Relaxed structures from a DFT study of a vacancy of O in Ga2O3 (C2/m)

They can include metastable forms and reference structures, such as a clean host or a free molecule. Learned potentials proposed many of the starting structures, and made any amorphous part.

A periodic cell (Ga68O101), relaxed in r2SCAN:
169
Lattice="-3.3555 -4.5596 -11.2827 -1.3864 -12.1589 5.6413 -10.8701 6.0794 -5.6413" pbc="T T T"
Ga -13.53 1.523 -15.262
O -13.048 -4.564 -13.488
O -13.062 -1.52 -13.485
O -13.062 1.519 -13.493
Ga -10.178 -2.993 -12.942
Ga -10.173 0.106 -12.94
O -9.198 -4.533 -12.661
O -9.201 -1.455 -12.66
Ga -13.412 -6.081 -12.331
Ga -13.388 -3.046 -12.325
Ga -13.39 0.006 -12.327
O -11.523 -6.082 -11.646
O -5.4 -4.56 -11.643
O -11.512 -3.033 -11.636
O -11.51 0.015 -11.639
O -13.594 -7.6 -10.935
O -7.45 -6.083 -10.923
O -13.57 -4.566 -10.924
O -7.452 -3.033 -10.927
O -13.565 -1.521 -10.921
Ga -11.694 -10.619 -10.216
Ga -11.711 -7.599 -10.241
Ga -5.56 -6.08 -10.239
Ga -11.687 -4.58 -10.215
Ga -5.568 -3.039 -10.237
Ga -11.679 -1.529 -10.228
Ga -11.674 1.526 -10.248
O -9.792 -7.604 -9.894
O -3.651 -6.079 -9.911
O -9.771 -4.569 -9.91
O -9.769 -1.528 -9.905
O -9.763 1.518 -9.905
Ga -8.792 -9.117 -9.633
Ga -8.793 -6.091 -9.632
Ga -8.783 -3.049 -9.619
Ga -8.784 -0.007 -9.613
O -12.033 -12.139 -9.071
O -12.033 -9.106 -9.075
O -5.907 -7.601 -9.071
O -12.033 -6.093 -9.073
O -5.923 -4.564 -9.075
O -12.028 -3.059 -9.071
O -5.921 -1.518 -9.079
O -12.023 -0.006 -9.078
O -12.026 3.036 -9.074
O -8.334 -12.13 -7.845
O -8.359 -9.079 -7.842
O -8.361 -6.124 -7.841
O -8.335 -3.072 -7.841
O -8.325 -0.017 -7.84
Ga -5.446 -10.643 -7.303
Ga -11.506 -8.857 -7.289
Ga -5.376 -7.602 -7.317
Ga -11.507 -6.342 -7.288
Ga -5.443 -4.559 -7.302
Ga -11.563 -3.145 -7.297
Ga -5.442 -1.521 -7.304
Ga -11.563 -0.047 -7.303
Ga -11.566 3.017 -7.302
O -4.456 -12.162 -7.02
O -10.597 -10.503 -7.017
O -4.429 -9.137 -7.015
O -4.431 -6.068 -7.014
O -10.599 -4.696 -7.014
O -4.451 -3.042 -7.016
O -10.589 -1.585 -7.014
O -10.581 1.49 -7.01
O -10.577 4.547 -7.025
Ga -8.68 -13.661 -6.694
Ga -8.699 -10.619 -6.684
Ga -8.508 -7.601 -6.652
Ga -8.7 -4.582 -6.683
Ga -2.525 -3.042 -6.693
Ga -8.679 -1.54 -6.687
Ga -8.671 1.511 -6.687
O -6.789 -13.669 -6.006
O -6.791 -10.618 -6.004
O -12.91 -9.114 -5.995
O -6.705 -7.6 -5.992
O -12.913 -6.087 -5.995
O -6.79 -4.583 -6.004
O -6.787 -1.534 -6.003
O -6.786 1.518 -6.001
O -8.841 -12.138 -5.284
O -8.827 -9.074 -5.292
O -8.828 -6.125 -5.293
O -2.701 -4.561 -5.282
O -8.843 -3.062 -5.282
O -2.724 -1.523 -5.284
O -8.838 -0.008 -5.28
O -8.835 3.041 -5.281
Ga -6.951 -12.157 -4.599
Ga -6.916 -9.127 -4.574
Ga -13.091 -7.605 -4.608
Ga -6.915 -6.069 -4.575
Ga -6.949 -3.039 -4.599
Ga -6.953 0.006 -4.591
Ga -6.947 3.053 -4.585
O -11.147 -7.603 -4.351
O -5.047 -15.199 -4.27
O -5.043 -12.155 -4.273
O -5.017 -9.121 -4.263
O -5.016 -6.077 -4.258
O -11.157 -4.563 -4.265
O -5.042 -3.046 -4.263
O -11.166 -1.517 -4.262
O -5.045 0.004 -4.267
O -11.163 1.522 -4.261
Ga -4.053 -13.679 -3.983
Ga -4.031 -10.646 -3.978
Ga -10.171 -9.117 -3.981
Ga -4.025 -7.6 -3.974
Ga -10.175 -6.085 -3.984
Ga -4.027 -4.553 -3.977
Ga -10.177 -3.039 -3.974
Ga -4.055 -1.519 -3.983
Ga -10.172 0.002 -3.974
Ga -10.169 3.043 -3.977
O -7.305 -10.636 -3.434
O -7.278 -7.597 -3.437
O -7.302 -4.559 -3.436
O -7.298 -1.519 -3.439
O -7.297 1.533 -3.433
O -3.588 -13.679 -2.212
O -3.584 -10.638 -2.205
O -9.711 -9.121 -2.208
O -3.571 -7.6 -2.2
O -9.71 -6.089 -2.213
O -3.572 -4.555 -2.201
O -9.706 -3.043 -2.206
O -3.586 -1.513 -2.208
O -3.587 1.535 -2.207
Ga -6.829 -10.64 -1.657
Ga -6.828 -7.594 -1.654
Ga -6.831 -4.549 -1.659
Ga -6.831 -1.5 -1.664
O -5.838 -12.16 -1.377
O -5.839 -9.117 -1.376
O -5.835 -6.071 -1.378
O -11.972 -4.567 -1.376
O -5.84 -3.027 -1.37
Ga -3.915 -12.16 -1.05
Ga -10.061 -4.564 -1.051
Ga -3.927 -3.034 -1.051
Ga -3.933 0.01 -1.053
Ga -3.924 -9.124 -1.046
Ga -10.055 -7.602 -1.041
Ga -3.923 -6.079 -1.048
O -2.034 -9.137 -0.357
O -8.168 -7.597 -0.356
O -2.034 -6.087 -0.357
O -8.173 -4.56 -0.367
O -2.037 -3.041 -0.357
O -4.099 -10.639 0.357
O -4.091 -7.601 0.358
O -10.227 -6.077 0.355
O -4.091 -4.557 0.361
Ga -2.2 -10.656 1.03
Ga -2.203 -7.606 1.045
Ga -2.201 -4.563 1.043
O -6.422 -9.114 1.372
O -6.418 -6.077 1.369
Ga -5.432 -10.637 1.658
Ga -5.429 -7.597 1.659
O -2.55 -12.169 2.206
O -2.555 -9.128 2.2
O -2.564 -6.078 2.207
Ga -2.09 -12.171 3.978
Ga -2.092 -9.125 3.974
